Relaxed crystal structures

ScHfGaGe3 (Amm2), relaxed in PBEsol:
{"group": "Amm2", "cell": {"a": 3.764, "b": 3.82, "c": 14.564}, "sites": [["Sc", "2a", 0, 0, 0], ["Hf", "2b", 0.5, 0, 0.1975], ["Ga", "2a", 0, 0, 0.3482], ["Ge", "2a", 0, 0, 0.6613], ["Ge", "2b", 0.5, 0, 0.5346], ["Ge", "2b", 0.5, 0, 0.8484]]}

Sc2MgHf (P-6m2), relaxed in r2SCAN:
{"group": "P-6m2", "cell": {"a": 3.246, "c": 10.486}, "sites": [["Mg", "1a", 0, 0, 0], ["Hf", "1b", 0, 0, 0.5], ["Sc", "2h", "1/3", "2/3", 0.2622]]}

Sc2MgHf (R-3m), relaxed in r2SCAN:
{"group": "R-3m", "cell": {"a": 3.226, "c": 31.548}, "sites": [["Mg", "3a", 0, 0, 0], ["Hf", "3b", 0, 0, 0.5], ["Sc", "6c", 0, 0, 0.2473]]}

ScHf4C3N2 (R-3m), relaxed in r2SCAN:
{"group": "R-3m", "cell": {"a": 3.251, "c": 39.697}, "sites": [["Sc", "3a", 0, 0, 0], ["Hf", "6c", 0, 0, 0.2], ["Hf", "6c", 0, 0, 0.3999], ["C", "3b", 0, 0, 0.5], ["C", "6c", 0, 0, 0.0982], ["N", "6c", 0, 0, 0.3009]]}
